Relaxed crystal structures

Nd3FeGaSe7 (P63), relaxed in r2SCAN:
{"group": "P6_3", "cell": {"a": 10.317, "c": 6.505}, "sites": [["Nd", "6c", 0.1579, 0.3762, 0], ["Fe", "2a", 0, 0, 0.3184], ["Ga", "2b", "1/3", "2/3", 0.4185], ["Se", "2b", "1/3", "2/3", 0.7848], ["Se", "6c", 0.0879, 0.5654, 0.2717], ["Se", "6c", 0.1018, 0.2365, 0.5783]]}

Li2FeGaO4 (P2/m), relaxed in r2SCAN:
{"group": "P2/m", "cell": {"a": 5.091, "b": 2.924, "c": 5.105, "beta": 109.55}, "sites": [["Li", "1a", 0, 0, 0], ["Li", "1e", 0.5, 0.5, 0], ["Fe", "1f", 0, 0.5, 0.5], ["Ga", "1g", 0.5, 0, 0.5], ["O", "2m", 0.2471, 0, 0.7296], ["O", "2n", 0.262, 0.5, 0.2738]]}

Li2FeGaO4 (Pc), relaxed in r2SCAN:
{"group": "Pc", "cell": {"a": 5.036, "b": 6.363, "c": 5.428, "beta": 89.85}, "sites": [["Fe", "2a", 0, 0.8759, 0.082], ["Ga", "2a", 0.5022, 0.6222, 0.914], ["Li", "2a", 0.496, 0.8747, 0.4156], ["Li", "2a", 0.9993, 0.6248, 0.5805], ["O", "2a", 0.8928, 0.8867, 0.4084], ["O", "2a", 0.3916, 0.6132, 0.5894], ["O", "2a", 0.3753, 0.8619, 0.0684], ["O", "2a", 0.8709, 0.6333, 0.924]]}

Mn2Fe4Ga2H (P4/mmm), relaxed in r2SCAN:
{"group": "P4/mmm", "cell": {"a": 3.81, "c": 6.979}, "sites": [["Mn", "2e", 0, 0.5, 0.5], ["Fe", "2f", 0, 0.5, 0], ["Fe", "2g", 0, 0, 0.2336], ["Ga", "2h", 0.5, 0.5, 0.2458], ["H", "1b", 0, 0, 0.5]]}
